Relaxed point defects in Zn3InAl5Se12 (C2)

Each is one defect in a periodic cell, named by the atoms that it adds and removes. Nearby atoms may have rearranged, and its site needn't be the most stable one. Unless it was free, the lattice is the bulk crystal's, which may come from another functional.

One Se vacancy (Al15In3Se35Zn9, charge +2), relaxed in r2SCAN+rVV10:
62
Lattice="0 10.8568 0 -10.6281 5.4284 5.3148 5.3154 5.4284 10.6282" pbc="T T T"
Se -1.833 1.256 0.928
Se 0.809 4.223 1.691
Al -3.601 5.344 1.806
Zn -0.892 2.727 2.632
In -0.894 8.115 2.628
Se -5.25 12.156 2.643
Se -5.349 6.737 2.706
Se -2.78 9.679 3.488
Se -2.576 4.22 3.599
Al -4.471 8.204 4.343
Se -8.759 6.683 4.391
Se 0.06 12.135 4.37
Zn -4.239 13.564 4.421
Se 0.015 6.629 4.564
Se -8.837 12.041 4.603
Se 2.559 9.582 5.254
Al -1.769 10.978 5.277
Se -6.221 14.887 5.273
Se -6.138 9.562 5.37
Se -3.541 6.656 6.029
Zn -8.104 8.212 6.147
Zn 0.823 13.599 6.148
Al 0.913 8.135 6.234
Se -3.597 12.111 6.275
Al -7.954 13.57 6.26
Al -5.678 5.846 6.592
Se -0.94 15.101 6.993
Se -0.774 9.644 7.069
Al 3.489 10.785 7.142
Se -9.618 15.083 7.093
Zn -2.173 13.267 7.81
Se 1.812 6.75 7.938
In -2.655 8.159 8.021
Se -7.017 12.147 7.956
Se 1.722 12.171 7.978
Se -7.212 6.737 8.063
Se -4.588 9.661 8.85
Al -8.821 10.764 8.801
Al 0.073 16.215 8.82
Se 4.299 15.037 8.862
Al 2.582 13.552 9.72
Al -6.254 8.164 9.762
Zn 2.733 8.162 9.788
Se -1.669 12.093 9.787
Se -1.775 6.582 9.879
Zn -6.595 13.19 10.097
Se 0.824 9.544 10.578
Al -3.539 10.953 10.636
Se -7.918 9.584 10.68
Se 0.949 14.996 10.673
Se -5.326 17.435 11.327
Se 3.52 12.032 11.354
Al -0.804 8.103 11.534
Zn -0.932 13.63 11.534
Se -5.304 12.084 11.694
Se -2.693 15.079 12.342
Se -2.516 9.599 12.389
In -4.425 18.949 13.285
Zn -4.379 13.652 13.358
Al -1.71 16.233 14.139
Se -6.159 15.058 14.239
Al -5.314 10.996 15.927

One Se vacancy (Al15In3Se35Zn9, charge -2), relaxed in r2SCAN+rVV10:
62
Lattice="0 10.8568 0 -10.6281 5.4284 5.3148 5.3154 5.4284 10.6282" pbc="T T T"
Se -1.474 1.015 0.916
Se 0.808 4.188 1.719
Al -3.496 5.382 1.821
Zn -0.851 2.633 2.637
In -0.435 8.705 2.556
Se -5.279 12.146 2.64
Se -5.326 6.706 2.685
Al 1.697 5.503 3.47
Se -2.569 4.111 3.585
Se -2.853 9.607 3.645
Al -4.53 8.151 4.424
Se 0.033 12.053 4.428
Se -8.856 12.103 4.537
Zn -4.34 13.566 4.48
Se -0.083 6.674 4.592
Se -6.187 15.016 5.226
Se 2.558 9.53 5.313
Al -1.845 10.935 5.346
Se -6.2 9.568 5.385
Al -10.153 15.988 5.409
Al -8.302 14.075 6.004
Se -3.59 6.616 6.068
Zn -8.112 8.17 6.113
Al 0.915 8.059 6.23
Zn 0.809 13.588 6.152
Se -3.628 12.128 6.311
Se -0.943 15.035 7.04
Se -0.748 9.623 7.131
Al -5.385 16.192 7.106
Al 3.434 10.745 7.166
Se -7.387 12.503 7.787
Se -7.194 6.688 7.945
Se 1.827 6.701 7.976
In -2.665 8.119 7.969
Se 1.738 12.201 8.013
Zn -2.664 13.591 8.001
Al 0.073 16.177 8.821
Se -4.618 9.6 8.856
Se 4.465 9.592 8.933
Se 4.348 15.029 8.905
Se -4.41 15.053 8.92
Al -6.369 8.107 9.676
Se -1.715 12.106 9.717
Zn -6.199 13.581 9.67
Al 2.645 13.52 9.793
Se -1.735 6.612 9.887
Zn 2.89 7.965 9.868
Se 0.965 9.454 10.628
Se -7.959 9.603 10.596
Al -3.574 10.979 10.605
Se 0.956 14.976 10.68
Se -5.423 17.434 11.309
Al -0.776 8.123 11.536
Se -5.407 12.138 11.496
Se 3.553 12.14 11.476
Zn -0.931 13.575 11.517
Se -2.551 9.588 12.339
Se -2.69 15.049 12.346
In -4.483 18.915 13.214
Zn -4.453 13.582 13.265
Al -1.745 16.235 14.152
Se -3.412 12.142 14.92

One Se vacancy (Al15In3Se35Zn9, charge +1, atomic moments summing to 0.4 μB), loosely relaxed in r2SCAN+rVV10:
62
Lattice="0 10.8568 0 -10.6281 5.4284 5.3148 5.3154 5.4284 10.6282" pbc="T T T"
Se -1.823 1.238 0.948
Se 0.768 4.253 1.724
Al -3.599 5.364 1.806
Se -5.231 12.145 2.626
Zn -0.908 2.722 2.661
In -0.933 8.13 2.664
Se -2.607 4.21 3.6
Se -2.845 9.629 3.562
Se -8.743 6.706 4.439
Se 0.051 12.113 4.381
Zn -4.283 13.565 4.446
Al -4.538 8.1 4.474
Se 0.003 6.641 4.589
Se -8.865 12.015 4.58
Al -10.605 5.559 5.325
Se 2.569 9.577 5.262
Al -1.787 10.964 5.29
Se -6.226 14.82 5.302
Se -6.149 9.638 5.38
Al -5.96 6.176 6.1
Se -3.519 6.601 6.1
Zn 0.844 13.593 6.138
Al 0.909 8.149 6.248
Zn -8.098 8.268 6.231
Al -7.944 13.535 6.242
Se -3.606 12.106 6.291
Se -0.914 15.093 7.001
Se -0.756 9.67 7.093
Al 3.52 10.795 7.127
Se -9.618 15.044 7.103
Zn -2.175 13.266 7.801
Se 1.84 6.752 7.932
In -2.631 8.108 7.982
Se -7.033 12.127 7.974
Se 1.751 12.171 7.978
Se -7.224 6.737 8.051
Al -8.84 10.77 8.835
Al 0.087 16.235 8.817
Se -4.552 9.624 8.855
Se 4.325 15.044 8.87
Al -6.269 8.137 9.708
Al 2.612 13.548 9.722
Zn 2.753 8.14 9.801
Se -1.662 12.106 9.778
Se -1.753 6.587 9.889
Zn -6.58 13.187 10.091
Se 0.848 9.54 10.583
Al -3.52 10.932 10.622
Se -7.9 9.58 10.69
Se 0.974 15.001 10.65
Se -5.305 17.447 11.314
Se 3.542 12.038 11.365
Al -0.784 8.1 11.534
Zn -0.908 13.64 11.518
Se -5.282 12.082 11.683
Se -2.681 15.069 12.339
Se -2.493 9.607 12.389
Se -0.036 12.173 13.298
In -4.407 18.948 13.273
Zn -4.359 13.639 13.357
Al -1.705 16.248 14.131
Se -6.155 15.042 14.226

One Se vacancy (Al15In3Se35Zn9, charge -1, atomic moments summing to 0.5 μB), loosely relaxed in r2SCAN+rVV10:
62
Lattice="0 10.8568 0 -10.6281 5.4284 5.3148 5.3154 5.4284 10.6282" pbc="T T T"
Se -1.632 1.091 0.95
Se 0.822 4.179 1.709
Al -3.51 5.378 1.833
In -0.502 8.627 2.423
Se -5.287 12.152 2.644
Zn -0.859 2.665 2.663
Se -5.325 6.714 2.683
Al 1.729 5.467 3.462
Al -7.054 10.793 3.527
Se -2.58 4.137 3.608
Se -2.791 9.606 3.597
Se -8.765 6.618 4.398
Al -4.493 8.144 4.405
Se 0.057 12.055 4.401
Se -0.06 6.773 4.461
Se -8.874 12.088 4.545
Zn -4.355 13.571 4.481
Se -6.238 15.019 5.25
Se 2.582 9.547 5.299
Al -1.818 10.954 5.328
Se -6.17 9.551 5.376
Al -10.373 16.082 5.475
Se -3.582 6.611 6.063
Zn -8.073 8.15 6.148
Zn 0.81 13.582 6.146
Al -8.206 13.898 6.103
Al 0.917 8.098 6.201
Se -3.62 12.121 6.289
Se -0.933 15.055 7.004
Se -0.754 9.627 7.115
Al -5.387 16.204 7.123
Al 3.466 10.754 7.16
Se -7.273 12.406 7.833
Se 1.813 6.71 7.931
Se -7.188 6.692 7.982
In -2.672 8.12 7.969
Se 1.738 12.184 7.998
Zn -2.654 13.598 7.973
Al 0.064 16.19 8.801
Se -4.612 9.616 8.853
Se -4.397 15.047 8.914
Se 4.341 15.032 8.929
Al -6.349 8.124 9.695
Se -1.706 12.122 9.699
Zn -6.164 13.584 9.729
Zn 2.828 8.013 9.822
Al 2.613 13.52 9.767
Se -1.736 6.616 9.888
Se 0.943 9.491 10.62
Se -7.961 9.608 10.613
Al -3.559 10.991 10.596
Se 0.945 14.98 10.664
Se -5.39 17.458 11.327
Se 3.56 12.129 11.446
Al -0.775 8.128 11.532
Se -5.395 12.111 11.531
Zn -0.941 13.579 11.508
Se -2.53 9.612 12.338
Se -2.714 15.006 12.387
In -4.451 18.951 13.223
Zn -4.453 13.521 13.318
Se -6.156 15.009 14.248

One Zn vacancy (Al15In3Se36Zn8, charge -2), relaxed in r2SCAN+rVV10:
62
Lattice="0 10.8568 0 -10.6281 5.4284 5.3148 5.3154 5.4284 10.6282" pbc="T T T"
Se -1.819 1.265 0.949
Al -3.597 5.356 1.83
Zn -0.804 2.818 2.597
Se -5.336 6.749 2.68
In -0.848 8.117 2.653
Al -6.99 10.715 3.528
Se -2.622 4.174 3.597
Se -2.772 9.611 3.553
Al -4.552 8.184 4.434
Se 0.055 12.137 4.353
Zn -4.368 13.587 4.472
Se 0.035 6.636 4.601
Se -8.812 12.046 4.569
Se 2.612 9.58 5.267
Al -1.767 11.006 5.288
Se -6.237 14.99 5.305
Se -6.207 9.503 5.356
Se -3.563 6.622 6.038
Zn 0.834 13.589 6.134
Al 0.967 8.153 6.219
Al -7.892 13.556 6.224
Se -3.601 12.11 6.253
Se -9.725 9.616 6.995
Se -0.916 15.039 7.026
Se -9.605 15.062 7.044
Se -0.755 9.648 7.069
Al 3.509 10.781 7.138
Al -5.419 16.282 7.181
Se -7.132 6.833 7.915
In -2.687 8.145 7.939
Se 1.813 6.756 7.952
Se -7.067 12.164 7.961
Se 1.726 12.152 7.985
Zn -2.669 13.598 7.961
Al -8.841 10.726 8.772
Al 0.062 16.215 8.802
Se -4.57 9.626 8.902
Se 4.257 15.04 8.889
Se -4.379 15.056 8.909
Al -6.316 8.078 9.685
Se -1.717 12.124 9.688
Al 2.566 13.541 9.728
Zn 2.756 8.159 9.806
Zn -6.122 13.585 9.751
Se -1.742 6.635 9.86
Se 0.839 9.565 10.584
Al -3.554 11.002 10.634
Se -7.906 9.566 10.681
Se 0.919 14.98 10.668
Se 3.523 12.036 11.368
Se -5.332 17.503 11.397
Al -0.809 8.13 11.527
Zn -0.995 13.583 11.5
Se -5.378 12.146 11.555
Se -2.714 15.061 12.333
Se -2.505 9.637 12.377
Se 0.033 17.598 13.255
In -4.419 19.013 13.324
Zn -4.37 13.522 13.356
Se -6.142 15.032 14.221
Se -3.45 12.077 14.996
Al -5.273 11.057 15.891

One Zn vacancy (Al15In3Se36Zn8, charge -1, atomic moments summing to 0.6 μB), loosely relaxed in r2SCAN+rVV10:
62
Lattice="0 10.8568 0 -10.6281 5.4284 5.3148 5.3154 5.4284 10.6282" pbc="T T T"
Se -1.842 1.262 0.951
Al -3.583 5.354 1.817
Zn -0.856 2.777 2.637
Se -5.32 6.749 2.663
In -0.855 8.149 2.653
Se -2.786 9.623 3.549
Al -6.989 10.712 3.514
Se -2.614 4.188 3.606
Al -4.536 8.168 4.43
Se 0.055 12.127 4.372
Se 0.046 6.605 4.546
Se -8.8 6.836 4.481
Zn -4.369 13.595 4.476
Se -8.803 12.033 4.576
Al -10.611 5.615 5.311
Se -6.245 9.449 5.339
Se 2.601 9.575 5.254
Al -1.777 11 5.298
Se -6.247 15.01 5.29
Se -3.555 6.621 6.047
Zn 0.82 13.596 6.149
Al 0.968 8.124 6.195
Se -3.623 12.101 6.249
Al -7.876 13.557 6.218
Se -9.737 9.526 6.962
Se -0.933 15.042 7.03
Se -0.744 9.627 7.051
Al 3.494 10.78 7.127
Se -9.58 15.075 7.059
Al -5.414 16.283 7.176
Se 1.81 6.743 7.944
Se -7.127 6.825 7.942
In -2.679 8.147 7.949
Se -7.058 12.148 7.947
Se 1.746 12.178 7.996
Zn -2.685 13.592 7.963
Al -8.809 10.694 8.755
Al 0.056 16.212 8.808
Se -4.573 9.626 8.897
Se -4.393 15.05 8.911
Se 4.306 15.069 8.876
Al -6.299 8.078 9.702
Se -1.717 12.119 9.679
Al 2.603 13.564 9.73
Zn 2.736 8.155 9.791
Zn -6.134 13.584 9.757
Se -1.736 6.651 9.878
Se 0.837 9.571 10.577
Al -3.547 10.996 10.629
Se -7.908 9.56 10.679
Se 0.943 14.988 10.67
Se 3.552 12.043 11.371
Se -5.327 17.481 11.393
Al -0.807 8.15 11.547
Zn -0.97 13.584 11.475
Se -5.374 12.135 11.566
Se -2.701 15.064 12.305
Se -2.522 9.655 12.412
Zn -4.395 13.577 13.298
Se 0.033 17.605 13.266
In -4.414 18.975 13.314
Se -6.156 15.039 14.221

One Al vacancy (Al14In3Se36Zn9, charge -3), relaxed in r2SCAN+rVV10:
62
Lattice="0 10.8568 0 -10.6281 5.4284 5.3148 5.3154 5.4284 10.6282" pbc="T T T"
Se -1.806 1.246 0.956
Al -3.592 5.353 1.825
Zn -0.818 2.734 2.655
Se -5.329 6.753 2.69
In -0.861 8.158 2.655
Al -7.034 10.775 3.518
Se -2.601 4.168 3.587
Se -2.796 9.643 3.563
Al -4.49 8.135 4.449
Se 0.076 12.128 4.395
Se 0.019 6.629 4.542
Zn -4.344 13.562 4.47
Se -8.821 12.078 4.557
Se -6.225 14.962 5.238
Se 2.615 9.55 5.306
Al -1.742 10.998 5.325
Se -6.166 9.538 5.361
Se -3.552 6.64 6.073
Zn 0.934 13.705 6.105
Al 0.971 8.112 6.2
Al -7.87 13.557 6.216
Zn -8.026 8.025 6.283
Se -3.592 12.1 6.256
Se -9.769 9.627 7.002
Se -0.934 15.031 7.032
Se -0.752 9.595 7.055
Al 3.564 10.839 7.134
Se -9.574 15.082 7.077
Al -5.473 16.285 7.127
Se -7.068 12.16 7.946
Se 1.81 6.73 7.954
Se -7.094 6.754 8.043
In -2.799 8.259 8.015
Se 1.719 12.165 7.992
Zn -2.669 13.598 7.988
Al 0.035 16.221 8.795
Se 4.443 9.602 8.95
Al -8.771 10.685 8.878
Se -4.408 15.047 8.859
Se 4.327 15.027 8.892
Se -4.665 9.566 9.013
Se -1.694 12.135 9.703
Al 2.575 13.562 9.687
Zn 2.728 8.13 9.789
Zn -6.124 13.584 9.761
Se -1.74 6.651 9.853
Al -3.55 10.934 10.547
Se 0.833 9.546 10.604
Se -7.865 9.562 10.646
Se 0.941 14.999 10.661
Se -5.417 17.483 11.323
Se 3.506 12.072 11.375
Al -0.849 8.131 11.537
Se -5.336 12.138 11.548
Zn -0.964 13.595 11.484
Se -2.694 15.055 12.346
Se -2.521 9.628 12.41
In -4.468 18.884 13.143
Se 0.039 17.58 13.248
Zn -4.458 13.607 13.272
Se -3.492 12.139 14.975
Al -5.288 10.984 15.926

One Al vacancy (Al14In3Se36Zn9, charge -2, atomic moments summing to 0.6 μB), relaxed in r2SCAN+rVV10:
62
Lattice="0 10.8568 0 -10.6281 5.4284 5.3148 5.3154 5.4284 10.6282" pbc="T T T"
Se -1.82 1.234 0.949
Se 0.826 4.202 1.664
Al -3.592 5.352 1.821
Zn -0.861 2.734 2.643
Se -5.277 12.168 2.649
Se -5.33 6.745 2.7
In -0.863 8.145 2.666
Al -7.039 10.781 3.52
Se -2.604 4.188 3.599
Se -2.793 9.628 3.575
Se 0.049 12.124 4.377
Al -4.498 8.129 4.454
Zn -4.354 13.597 4.488
Se 0.039 6.616 4.568
Se -8.822 12.088 4.561
Se 2.622 9.559 5.305
Al -1.76 10.999 5.334
Se -6.236 15.017 5.298
Se -6.162 9.551 5.375
Se -3.572 6.651 6.111
Zn 0.904 13.661 6.116
Zn -8.044 8.092 6.217
Al 0.981 8.13 6.214
Al -7.877 13.569 6.217
Se -3.604 12.119 6.261
Se -0.914 15.033 7.024
Se -0.733 9.614 7.063
Se -9.588 15.083 7.076
Al -5.456 16.32 7.193
Se 1.83 6.702 7.923
In -2.747 8.262 8.035
Se -7.055 12.178 7.95
Se 1.74 12.172 7.991
Zn -2.667 13.602 7.988
Se -7.227 6.769 8.052
Al -8.788 10.733 8.813
Al 0.049 16.218 8.802
Se 4.324 15.031 8.869
Se -4.4 15.063 8.899
Se -4.626 9.572 8.988
Se 4.449 9.592 8.958
Se -1.695 12.152 9.712
Al 2.581 13.572 9.698
Zn 2.73 8.118 9.78
Zn -6.115 13.59 9.791
Se -1.724 6.643 9.866
Se -7.816 9.307 10.395
Al -3.543 10.936 10.55
Se 0.841 9.542 10.595
Se 0.946 15.004 10.671
Se -5.382 17.452 11.332
Se 3.513 12.072 11.377
Al -0.835 8.133 11.548
Zn -0.953 13.598 11.5
Se -5.363 12.098 11.554
Se -2.514 9.635 12.408
Se -2.694 15.048 12.355
Al -7.051 16.261 12.454
In -4.458 18.895 13.138
Zn -4.464 13.6 13.268
Se -3.487 12.129 14.971
Al -5.299 10.986 15.918

One In vacancy (Al15In2Se36Zn9, charge -3), relaxed in r2SCAN+rVV10:
62
Lattice="0 10.8568 0 -10.6281 5.4284 5.3148 5.3154 5.4284 10.6282" pbc="T T T"
Se -1.804 1.258 0.921
Se 0.859 4.195 1.734
Al -3.512 5.469 1.767
Se 0.856 9.461 1.778
Zn -0.885 2.733 2.647
Se -5.363 6.73 2.703
Al 1.743 5.468 3.535
Se -2.626 9.465 3.524
Se -2.627 4.192 3.565
Al -4.403 8.219 4.333
Se 0.009 6.758 4.429
Se 0.037 12.118 4.379
Zn -4.325 13.578 4.459
Se -8.8 12.058 4.571
Al -1.818 10.88 5.206
Se -6.148 9.535 5.334
Se 2.614 9.554 5.291
Se -6.243 14.96 5.281
Al -10.573 16.309 5.411
Se -3.593 6.629 6.047
Al 0.917 8.053 6.114
Zn 0.804 13.585 6.137
Zn -8.067 8.162 6.156
Se -3.575 12.103 6.239
Al -7.99 13.649 6.284
Se -0.931 15.065 7.005
Se -0.716 9.64 7.064
Al 3.473 10.778 7.142
Al -5.374 16.216 7.116
Se 1.806 6.766 7.942
In -2.614 8.13 7.916
Se -7.033 12.161 7.919
Zn -2.642 13.588 7.935
Se -7.14 6.722 7.996
Se 1.745 12.196 7.987
Al 0.077 16.208 8.789
Se -4.55 9.601 8.875
Se -4.385 15.039 8.899
Se 4.263 15.068 8.87
Al -6.297 8.127 9.718
Se -1.717 12.13 9.694
Zn -6.153 13.576 9.742
Zn 2.739 8.156 9.795
Al 2.629 13.481 9.819
Se -1.737 6.627 9.868
Se -7.924 9.568 10.648
Se 0.84 9.568 10.599
Al -3.541 10.985 10.622
Se 0.934 14.983 10.641
Se -5.342 17.485 11.378
Al -0.783 8.126 11.529
Se 3.541 12.183 11.5
Zn -0.927 13.578 11.51
Se -5.363 12.128 11.557
Se -2.699 15.036 12.347
Se -2.532 9.6 12.369
Se 0.062 17.571 13.245
Zn -4.441 13.583 13.318
In -4.469 18.987 13.333
Al -1.707 16.214 14.127
Se -6.153 15.063 14.243
Se -3.499 12.103 15.009

One In vacancy (Al15In2Se36Zn9, charge -2, atomic moments summing to 0.6 μB), relaxed in r2SCAN+rVV10:
62
Lattice="0 10.8568 0 -10.6281 5.4284 5.3148 5.3154 5.4284 10.6282" pbc="T T T"
Al 0.022 10.874 0.093
Se -1.819 1.25 0.94
Se 0.849 4.201 1.727
Al -3.523 5.459 1.787
Se 0.833 9.415 1.784
Zn -0.883 2.732 2.653
Se -5.362 6.733 2.7
Al 1.758 5.457 3.519
Se -2.606 9.425 3.512
Se -2.616 4.2 3.578
Al -4.419 8.205 4.348
Se 0.008 6.772 4.438
Se 0.053 12.104 4.365
Zn -4.331 13.582 4.45
Se -8.806 12.052 4.563
Al -1.787 10.865 5.208
Se -6.138 9.547 5.344
Se 2.612 9.549 5.288
Se -6.253 14.966 5.272
Se -3.59 6.628 6.051
Zn 0.806 13.58 6.124
Al 0.929 8.07 6.155
Zn -8.058 8.172 6.167
Se -3.561 12.094 6.211
Al -7.973 13.624 6.268
Se -0.919 15.08 6.985
Se -0.72 9.637 7.081
Al 3.468 10.786 7.14
Al -5.376 16.213 7.114
In -2.631 8.133 7.934
Se -7.028 12.162 7.923
Zn -2.643 13.586 7.919
Se -7.144 6.72 7.994
Se 1.816 6.755 7.951
Se 1.731 12.192 7.98
Al 0.075 16.21 8.793
Se -4.563 9.612 8.873
Se 4.458 9.648 8.946
Se -4.376 15.036 8.889
Se 4.266 15.072 8.852
Al -6.305 8.133 9.717
Se -1.717 12.137 9.684
Zn -6.14 13.58 9.748
Zn 2.732 8.147 9.809
Al 2.618 13.506 9.779
Se -1.731 6.631 9.877
Se 0.853 9.581 10.596
Al -3.542 10.995 10.621
Se 0.934 14.981 10.648
Se -7.933 9.577 10.652
Se -5.35 17.486 11.372
Al -0.777 8.137 11.53
Se 3.554 12.183 11.473
Zn -0.938 13.578 11.504
Se -5.361 12.14 11.568
Se -2.524 9.614 12.371
Se -2.706 15.033 12.354
Se 0.064 17.573 13.245
Zn -4.436 13.585 13.336
In -4.454 18.992 13.314
Al -1.704 16.212 14.127
Se -3.511 12.097 15.04

One interstitial Se atom (Al15In3Se37Zn9, charge -2), loosely relaxed in r2SCAN+rVV10:
64
Lattice="0 10.8568 0 -10.6281 5.4284 5.3148 5.3154 5.4284 10.6282" pbc="T T T"
Se -2.731 9.315 1.901
In -0.818 7.868 2.502
Zn -0.862 2.801 2.68
Se -2.626 4.208 3.589
Al -4.532 7.996 4.375
Se 0.083 12.16 4.383
Zn -4.345 13.566 4.392
Se -8.851 11.995 4.505
Se 0.15 6.657 4.58
Se -2.454 9.004 4.97
Se -6.293 14.893 5.215
Se -6.145 9.53 5.265
Al -10.577 5.561 5.366
Al -1.61 11.133 5.619
Se -3.83 6.396 6.114
Zn -8.03 8.165 6.133
Al 0.976 8.291 6.228
Al -7.906 13.481 6.171
Zn 0.862 13.57 6.248
Se -3.615 12.184 6.255
Se -1.026 15.035 6.785
Se -9.709 9.646 7.078
Al 3.461 10.893 7.11
Se -9.531 14.974 7.067
Al -5.552 16.081 7.171
Se -0.394 9.892 7.407
In -2.618 8.326 7.568
Se 1.792 6.741 7.844
Se -6.989 12.142 7.919
Se -7.229 6.723 8.007
Zn -2.702 13.68 7.952
Se 1.906 12.378 8.123
Al -0.13 5.462 8.519
Se -4.58 9.617 8.764
Al -8.706 10.781 8.866
Se -4.46 15.033 8.968
Se 4.272 15.09 8.986
Se -1.864 6.752 9.633
Se -1.78 12.128 9.637
Al -6.238 8.109 9.668
Zn 2.725 8.19 9.664
Zn -6.155 13.541 9.815
Al 2.634 13.738 10.261
Se 0.588 15.043 10.319
Al -3.577 10.932 10.543
Se -7.985 15.06 10.536
Se 0.816 9.505 10.57
Se -7.844 9.527 10.693
Se 3.649 11.679 11.183
Se -5.296 17.503 11.346
Al -0.857 8.057 11.411
Zn -1.016 13.574 11.426
Se 3.588 6.88 11.486
Se -5.385 12.033 11.56
Se -2.542 9.584 12.314
Se -2.743 15.035 12.28
Al 1.768 10.744 12.371
Se -0.047 12.107 13.199
Zn -4.408 13.518 13.232
Se 0.034 17.555 13.174
In -4.499 19.031 13.297
Al -1.721 16.18 14.046
Se -6.145 14.989 14.058
Se -3.442 12.109 14.988

One interstitial Se atom (Al15In3Se37Zn9, charge -1, atomic moments summing to 0.6 μB), loosely relaxed in r2SCAN+rVV10:
64
Lattice="0 10.8568 0 -10.6281 5.4284 5.3148 5.3154 5.4284 10.6282" pbc="T T T"
Se -1.614 1.438 0.833
Se -2.51 9.725 1.689
Se 0.863 4.205 1.756
In -0.792 8.085 2.584
Zn -0.845 2.789 2.777
Se -2.636 4.193 3.592
Se 0.09 12.096 4.391
Zn -4.345 13.534 4.387
Al -4.636 7.971 4.499
Se -8.849 11.984 4.517
Se 0.129 6.664 4.561
Se -2.509 8.989 4.803
Se -6.26 14.89 5.209
Al -10.474 5.503 5.306
Se -6.19 9.556 5.33
Al -1.652 11.088 5.577
Se -3.812 6.376 6.135
Zn -8.06 8.157 6.162
Al 0.979 8.244 6.227
Al -7.857 13.455 6.161
Zn 0.857 13.552 6.243
Se -3.628 12.149 6.252
Se -1.034 15.014 6.77
Se -9.427 15.008 7.052
Al 3.466 10.868 7.156
Al -5.549 16.052 7.198
Se -0.461 9.828 7.366
In -2.64 8.293 7.559
Se 1.779 6.696 7.855
Se -6.992 12.117 7.93
Zn -2.702 13.65 7.946
Se -7.222 6.712 8.014
Se 1.876 12.349 8.132
Al -0.162 5.433 8.523
Se -4.583 9.599 8.776
Al -8.73 10.767 8.852
Se 4.334 15.105 8.9
Se -4.453 15.001 8.982
Se -1.865 6.743 9.646
Zn 2.645 8.162 9.637
Se -1.78 12.095 9.628
Al -6.247 8.096 9.683
Zn -6.158 13.52 9.824
Al 2.643 13.807 10.115
Se 0.545 14.997 10.315
Se 0.823 9.519 10.583
Al -3.582 10.923 10.556
Se -7.981 15.04 10.58
Se -7.867 9.518 10.687
Se 3.608 11.877 11.301
Al -0.851 8.051 11.417
Zn -1.097 13.569 11.406
Se -5.311 17.47 11.354
Se -5.389 12.032 11.574
Se -2.514 9.589 12.324
Se -2.779 15.044 12.289
Al 1.767 10.766 12.394
Se 0.015 12.215 13.189
Se 0.032 17.531 13.175
Zn -4.447 13.537 13.255
In -4.446 18.993 13.269
Al -1.728 16.161 14.056
Se -6.177 14.994 14.17
Se -3.389 12.133 14.961

One interstitial Zn atom (Al15In3Se36Zn10, charge +2), loosely relaxed in r2SCAN+rVV10:
64
Lattice="0 10.8568 0 -10.6281 5.4284 5.3148 5.3154 5.4284 10.6282" pbc="T T T"
Se -1.687 1.386 0.883
Al -3.582 5.328 1.8
In -0.766 8.028 2.626
Se -5.327 12.227 2.668
Zn -0.788 2.811 2.777
Se -2.593 4.195 3.599
Se -2.711 9.529 3.615
Al -4.545 8.055 4.427
Se 0.129 12.096 4.364
Se 0.057 6.566 4.581
Se -8.805 12.036 4.56
Zn -4.276 13.636 4.578
Se -6.227 14.988 5.244
Al -10.54 5.469 5.273
Se -6.122 9.543 5.366
Al -1.698 11.04 5.359
Se -3.529 6.588 6.042
Zn -8.03 8.12 6.183
Al 1.002 8.121 6.184
Al -7.834 13.528 6.21
Zn 0.873 13.582 6.162
Se -3.581 12.08 6.267
Se -9.747 9.626 7.011
Se -0.911 15.008 7
Se -0.714 9.602 7.062
Al 3.517 10.758 7.096
Se -9.555 15.039 7.075
Al -5.347 16.19 7.132
Se 1.858 6.711 7.918
In -2.664 8.141 7.942
Se -6.994 12.147 7.941
Se -7.11 6.705 7.991
Se 1.753 12.128 7.982
Zn -2.643 13.581 7.991
Al 0.044 5.397 8.724
Se -4.568 9.62 8.848
Al -8.739 10.756 8.81
Se 4.311 15.039 8.846
Se -4.35 15.044 8.916
Al -6.256 8.104 9.712
Zn 2.716 8.22 9.659
Se -1.694 12.064 9.662
Al 2.672 13.484 9.682
Zn -6.082 13.574 9.772
Se -1.743 6.602 9.857
Se 0.85 9.56 10.549
Se -7.995 14.974 10.547
Al -3.552 10.975 10.608
Se 0.884 14.87 10.579
Se -7.872 9.547 10.683
Se -5.3 17.445 11.344
Al -0.832 8.162 11.447
Se 3.557 12.002 11.357
Zn -1.077 13.461 11.516
Se -5.374 12.095 11.565
Se -2.705 15.036 12.306
Zn 1.801 16.329 12.306
Se -2.504 9.625 12.377
In -4.399 18.948 13.248
Se -0.032 12.124 13.298
Zn -4.439 13.563 13.265
Al -1.75 16.118 14.137
Se -6.121 15.059 14.219
Se -3.457 12.117 14.987

One interstitial Zn atom (Al15In3Se36Zn10, charge +1, atomic moments summing to 0.7 μB), relaxed in r2SCAN+rVV10:
64
Lattice="0 10.8568 0 -10.6281 5.4284 5.3148 5.3154 5.4284 10.6282" pbc="T T T"
Se -1.668 1.373 0.885
In -0.717 7.998 2.598
Se -5.35 6.704 2.684
Se -5.333 12.226 2.671
Zn -0.792 2.815 2.767
Se -2.595 4.209 3.567
Se -2.787 9.573 3.661
Al -4.565 8.096 4.437
Se 0.094 12.09 4.357
Se -8.806 12.053 4.573
Zn -4.251 13.644 4.568
Se 0.108 6.49 4.695
Se -6.186 14.996 5.223
Al -10.498 5.458 5.281
Se -6.173 9.541 5.388
Al -1.738 11.029 5.36
Se -3.535 6.601 6.032
Zn 0.86 13.593 6.121
Zn -8.072 8.114 6.184
Al 1.021 8.079 6.2
Al -7.82 13.576 6.201
Se -3.591 12.106 6.29
Se -9.747 9.642 7.038
Se -0.916 14.995 7.031
Se -9.417 15.143 7.05
Se -0.702 9.595 7.053
Al 3.501 10.755 7.092
Al -5.344 16.199 7.12
In -2.643 8.136 7.928
Se -6.999 12.15 7.922
Se 1.727 12.139 7.929
Se -7.096 6.718 7.991
Se 1.877 6.703 7.96
Zn -2.655 13.587 8.012
Al 0.054 5.393 8.74
Se -4.546 9.616 8.844
Al -8.739 10.775 8.849
Se 4.299 15.029 8.87
Se -4.367 15.057 8.92
Al -6.231 8.099 9.713
Zn 2.715 8.217 9.686
Se -1.691 12.079 9.683
Al 2.649 13.44 9.67
Zn -6.101 13.573 9.745
Se -1.756 6.587 9.851
Se 0.814 9.531 10.544
Se -8.004 14.965 10.548
Al -3.544 10.97 10.609
Se 0.898 14.872 10.586
Se -7.844 9.528 10.688
Se 3.493 11.9 11.236
Se -5.298 17.434 11.353
Al -0.854 8.142 11.452
Se -5.373 12.097 11.54
Zn -1.046 13.481 11.532
Se -2.69 15.055 12.3
Zn 1.819 16.324 12.343
Se -2.521 9.614 12.384
Al 1.72 10.77 12.387
Zn -4.429 13.569 13.23
In -4.426 18.946 13.265
Se -6.119 15.035 14.192
Al -1.76 16.131 14.151
Se -3.459 12.14 14.952
